Relaxed structures from a DFT study of these cases:
- (cyclopentadienyl)trimethoxohafnium adsorbed on amorphous Si3N4 with 4.3 NH2 and 4.3 NH per nm²
- the reaction N-H* + HfCp(OMe)3 → N-Hf(C5H5)(OMe)2* + MeOH (HfCp(OMe)3 = (cyclopentadienyl)trimethoxohafnium) on amorphous Si3N4 with 4.3 NH2 and 4.3 NH per nm²
- the reaction N-H* + HfCp(OMe)3 → N-Hf(OMe)3* + CpH (HfCp(OMe)3 = (cyclopentadienyl)trimethoxohafnium) on amorphous Si3N4 with 4.3 NH2 and 4.3 NH per nm²

They can include metastable forms and reference structures, such as a clean host or a free molecule. Learned potentials proposed many of the starting structures, and made any amorphous part.

A slab (C7H38HfN46O2Si31), relaxed in r2SCAN+rVV10 with the first 39 atoms held:
125
Lattice="10.7284 0 0 0.5929 10.8538 0 0 0 30" pbc="T T F"
H 2.188 4.547 6
H 5.754 2.33 6.18
H 10.494 4.261 6.169
H 3.997 7.335 6.398
H 6.981 8.052 6.417
H 3.483 2.948 6.589
H 6.258 10.457 6.727
H 5.228 4.859 6.786
Si 1.007 4.577 6.898
H 1.956 8.568 7.009
H 10.335 1.802 7.178
N 3.734 6.919 7.282
Si 5.192 1.868 7.478
N 3.711 2.662 7.536
N 8.811 6.255 7.483
H 2.967 10.382 7.474
N 5.474 0.144 7.553
H 8.732 0.884 7.606
H 11.187 8.916 7.608
N 0.959 6.191 7.706
Si 7.428 7.49 7.714
N 8.138 0.096 7.828
Si 4.791 5.75 7.882
Si 2.231 7.385 7.867
N 10.335 8.554 8.019
N 1.193 3.546 8.275
Si 10.277 6.88 8.401
N 3.258 10.443 8.433
Si 10.619 2.415 8.501
N 6.178 6.616 8.522
Si 6.697 0.455 8.707
N 6.376 2.136 8.839
Si 2.889 3.427 8.774
Si 9.291 9.658 8.783
Si 8.696 4.95 8.914
N 7.897 8.588 8.904
N 9.094 3.269 8.985
N 3.942 4.813 9.137
N 2.371 7.853 9.543
Si 2.256 0.795 9.611
N 0.535 1.142 9.569
Si 3.471 9.262 9.642
Si 7.494 3.031 9.839
N 9.79 5.978 9.784
N 7.278 4.749 9.903
N 3.087 2.253 9.983
N 4.974 8.644 9.994
Si 6.623 8.931 10.009
Si 6.405 6.202 10.219
N 7.106 10.532 10.342
N 9.654 10.51 10.305
Si 3.921 5.077 10.829
N 3.392 10.566 10.817
Si 10.526 0.259 10.902
Si 2.007 7.067 11.118
N 6.937 7.642 11.149
N 4.996 6.274 11.229
N 2.311 5.337 11.306
Si 10.056 5.746 11.437
N 7.784 2.448 11.454
Si 8.437 10.285 11.488
Si 3.656 2.434 11.606
N 4.65 3.769 11.594
Si 4.786 7.947 11.634
N 0.959 9.679 11.634
N 10.522 4.098 11.75
N 0.415 7.039 11.753
N 3.082 8.021 12.144
N 4.726 1.243 12.236
Si 9.434 2.787 12.248
N 10.458 1.352 12.279
N 8.972 8.812 12.316
Si 4.328 10.7 12.281
Si 1.437 4.241 12.399
Si 10.645 8.544 12.419
Si 6.444 1.733 12.519
N 2.214 2.677 12.542
H 5.086 3.996 12.483
N 8.764 6.039 12.521
Si 7.899 7.486 12.563
N 5.223 9.286 12.701
H 6.186 9.579 12.844
N 7.269 0.265 12.859
Si 2.135 9.345 12.863
H 8.461 5.258 13.092
Si 1.261 1.402 13.209
N 2.906 10.833 13.344
H 7.613 0.003 13.769
N 6.263 2.808 13.822
N 9.048 3.283 13.862
N 0.855 8.765 13.885
N 1.335 4.815 14.003
H 1.052 5.791 14.035
N 6.978 7.4 14
H 6.983 3.467 14.073
H 6.233 8.035 14.238
H 9.785 3.815 14.314
H 5.584 2.649 14.548
H 8.642 2.637 14.524
H 0.959 8.06 14.603
H 7.427 7.02 14.819
N 0.87 1.856 14.867
H 4.462 4.541 15.014
H 10.605 1.902 15.064
H 3.658 1.967 15.113
H 1.254 1.163 15.501
C 3.588 2.693 15.912
C 4.014 4.042 15.861
Hf 1.466 4.093 15.946
O 1.081 5.889 16.603
H 2.238 7.598 16.575
O 10.445 3.496 16.662
H 8.464 3.848 17.094
C 3.682 4.645 17.093
C 2.997 2.468 17.18
C 1.502 7.072 17.2
H 3.855 5.676 17.358
H 0.653 7.748 17.356
H 2.569 1.539 17.53
C 9.466 4.063 17.488
H 9.586 5.151 17.556
C 3.055 3.675 17.909
H 1.967 6.888 18.178
H 9.521 3.646 18.5
H 2.667 3.836 18.904

A slab (C7H38HfN46O2Si31), relaxed in r2SCAN+rVV10 with the first 39 atoms held:
125
Lattice="10.7284 0 0 0.5929 10.8538 0 0 0 30" pbc="T T F"
H 2.188 4.547 6
H 5.754 2.33 6.18
H 10.494 4.26 6.169
H 3.997 7.335 6.398
H 6.981 8.052 6.418
H 3.483 2.948 6.589
H 6.258 10.457 6.727
H 5.228 4.858 6.786
Si 1.007 4.578 6.898
H 1.956 8.568 7.009
H 10.335 1.802 7.178
N 3.734 6.919 7.282
Si 5.192 1.868 7.478
N 3.711 2.662 7.536
N 8.811 6.255 7.483
H 2.967 10.382 7.474
N 5.474 0.144 7.553
H 8.732 0.884 7.606
H 11.187 8.916 7.608
N 0.959 6.191 7.706
Si 7.428 7.49 7.714
N 8.138 0.096 7.828
Si 4.791 5.75 7.882
Si 2.231 7.385 7.867
N 10.335 8.554 8.019
N 1.193 3.546 8.275
Si 10.277 6.88 8.401
N 3.258 10.443 8.433
Si 10.619 2.415 8.501
N 6.178 6.616 8.522
Si 6.696 0.455 8.708
N 6.376 2.136 8.839
Si 2.89 3.427 8.774
Si 9.291 9.658 8.783
Si 8.696 4.95 8.914
N 7.897 8.588 8.904
N 9.094 3.269 8.985
N 3.942 4.813 9.137
N 2.371 7.853 9.543
Si 2.256 0.796 9.611
N 0.535 1.142 9.569
Si 3.471 9.262 9.642
Si 7.494 3.031 9.839
N 9.79 5.978 9.784
N 7.278 4.749 9.902
N 3.087 2.254 9.984
N 4.975 8.645 9.994
Si 6.624 8.931 10.009
Si 6.406 6.202 10.218
N 7.106 10.532 10.342
N 9.655 10.51 10.306
Si 3.922 5.077 10.828
N 3.392 10.566 10.818
Si 10.528 0.258 10.902
Si 2.007 7.067 11.118
N 4.996 6.274 11.227
N 6.936 7.642 11.15
N 2.312 5.337 11.305
Si 10.055 5.745 11.436
N 7.784 2.447 11.453
Si 8.438 10.284 11.489
Si 3.657 2.434 11.607
N 4.651 3.769 11.593
Si 4.787 7.948 11.634
N 0.959 9.678 11.635
N 10.521 4.097 11.746
N 0.414 7.038 11.753
N 3.082 8.022 12.143
N 4.726 1.243 12.235
Si 9.434 2.787 12.247
N 10.459 1.352 12.28
N 8.972 8.811 12.316
Si 4.328 10.701 12.282
Si 1.436 4.241 12.397
Si 10.646 8.543 12.42
Si 6.444 1.733 12.52
N 2.214 2.679 12.541
H 5.094 3.996 12.478
N 8.762 6.037 12.519
Si 7.899 7.485 12.564
N 5.223 9.286 12.7
H 6.187 9.579 12.841
N 7.27 0.264 12.859
Si 2.135 9.346 12.863
H 8.462 5.257 13.093
Si 1.262 1.403 13.212
N 2.906 10.833 13.345
H 7.61 0.001 13.771
N 6.264 2.808 13.823
N 9.049 3.283 13.862
N 0.856 8.763 13.886
N 1.325 4.823 13.998
H 1.05 5.801 14.018
N 6.978 7.398 14.001
H 6.986 3.465 14.073
H 6.239 8.04 14.239
H 9.787 3.814 14.313
H 8.649 2.632 14.524
H 5.579 2.657 14.544
H 0.96 8.056 14.602
H 7.424 7.012 14.818
N 0.878 1.86 14.87
H 4.452 4.562 14.985
H 10.615 1.9 15.079
H 3.654 1.989 15.138
H 1.273 1.17 15.501
C 4.01 4.079 15.844
C 3.586 2.73 15.924
Hf 1.461 4.121 15.944
O 1.061 5.913 16.595
O 10.444 3.496 16.659
H 2.135 7.663 16.783
H 8.467 3.874 17.081
C 3.683 4.706 17.064
C 3.002 2.53 17.2
H 3.855 5.744 17.303
C 1.4 7.05 17.322
C 9.469 4.061 17.49
H 0.514 7.671 17.5
H 2.578 1.608 17.569
H 9.606 5.145 17.587
C 3.062 3.752 17.904
H 1.831 6.791 18.298
H 9.506 3.617 18.492
H 2.682 3.931 18.9

A slab (C3H36HfN46O3Si31), relaxed in r2SCAN+rVV10 with the first 39 atoms held:
120
Lattice="10.7284 0 0 0.5929 10.8538 0 0 0 30" pbc="T T F"
H 2.188 4.547 6
H 5.754 2.33 6.18
H 10.494 4.26 6.169
H 3.997 7.335 6.398
H 6.981 8.052 6.418
H 3.483 2.948 6.589
H 6.258 10.457 6.727
H 5.228 4.858 6.786
Si 1.007 4.578 6.898
H 1.956 8.568 7.009
H 10.335 1.802 7.178
N 3.734 6.919 7.282
Si 5.192 1.868 7.478
N 3.711 2.662 7.536
N 8.811 6.255 7.483
H 2.967 10.382 7.474
N 5.474 0.144 7.553
H 8.732 0.884 7.606
H 11.187 8.916 7.608
N 0.959 6.191 7.706
Si 7.428 7.49 7.714
N 8.138 0.096 7.828
Si 4.791 5.75 7.882
Si 2.231 7.385 7.867
N 10.335 8.554 8.019
N 1.193 3.546 8.275
Si 10.277 6.88 8.401
N 3.258 10.443 8.433
Si 10.619 2.415 8.501
N 6.178 6.616 8.522
Si 6.696 0.455 8.708
N 6.376 2.136 8.839
Si 2.89 3.427 8.774
Si 9.291 9.658 8.783
Si 8.696 4.95 8.914
N 7.897 8.588 8.904
N 9.094 3.269 8.985
N 3.942 4.813 9.137
N 2.371 7.853 9.543
N 0.545 1.138 9.546
Si 2.269 0.795 9.615
Si 3.491 9.256 9.626
Si 7.498 3.034 9.838
N 9.798 5.971 9.788
N 7.273 4.745 9.885
N 3.059 2.274 10.017
N 4.98 8.61 9.993
Si 6.635 8.917 10.039
Si 6.427 6.204 10.22
N 7.09 10.534 10.345
N 9.631 10.529 10.301
Si 3.919 5.088 10.828
N 3.456 10.561 10.797
Si 10.524 0.252 10.854
Si 1.971 7.055 11.099
N 7.03 7.601 11.118
N 5.015 6.273 11.248
N 2.292 5.328 11.284
Si 10.03 5.755 11.447
N 7.792 2.494 11.465
N 1.003 9.661 11.508
Si 8.414 10.329 11.504
Si 3.634 2.446 11.648
N 4.609 3.791 11.632
Si 4.714 7.935 11.62
N 10.511 4.118 11.809
N 0.394 7.048 11.776
N 3.038 7.979 12.138
N 4.741 1.275 12.246
N 10.465 1.332 12.241
Si 9.436 2.77 12.266
N 8.996 8.87 12.342
Si 4.405 10.696 12.251
Si 1.425 4.249 12.401
Si 10.666 8.596 12.385
Si 6.454 1.771 12.534
H 5.097 4.008 12.496
N 8.712 6.027 12.504
N 2.191 2.685 12.634
Si 7.939 7.535 12.559
N 5.253 9.263 12.598
Si 2.15 9.361 12.793
N 7.298 0.329 12.872
Si 1.252 1.328 13.197
H 8.578 5.352 13.244
N 2.957 10.816 13.283
H 5.893 9.158 13.379
H 7.774 0.178 13.757
N 6.244 2.882 13.823
N 9.107 3.16 13.931
N 0.85 8.889 13.859
N 1.325 4.874 14.017
H 1.079 5.856 14.095
N 7.136 7.737 14.072
H 7.062 3.359 14.178
H 9.854 3.714 14.344
H 6.55 6.996 14.431
H 8.843 2.391 14.543
H 5.57 2.654 14.537
H 2.151 4.709 14.578
H 7.732 8.1 14.809
N 0.687 1.24 14.868
H 10.772 1.964 15.164
H 9.793 6.561 15.326
O 8.688 0.322 15.476
H 1.466 1.21 15.52
Hf 10.853 9.924 15.483
H 6.623 0.361 15.58
O 9.695 8.468 16.115
C 7.499 0.308 16.238
C 9.891 7.088 16.284
H 10.886 6.862 16.688
H 8.013 10.246 16.834
H 7.467 1.172 16.912
H 9.144 6.682 16.976
O 1.381 9.96 16.955
H 2.631 8.823 18.124
C 1.72 9.426 18.202
H 0.918 8.79 18.595
H 1.904 10.228 18.925
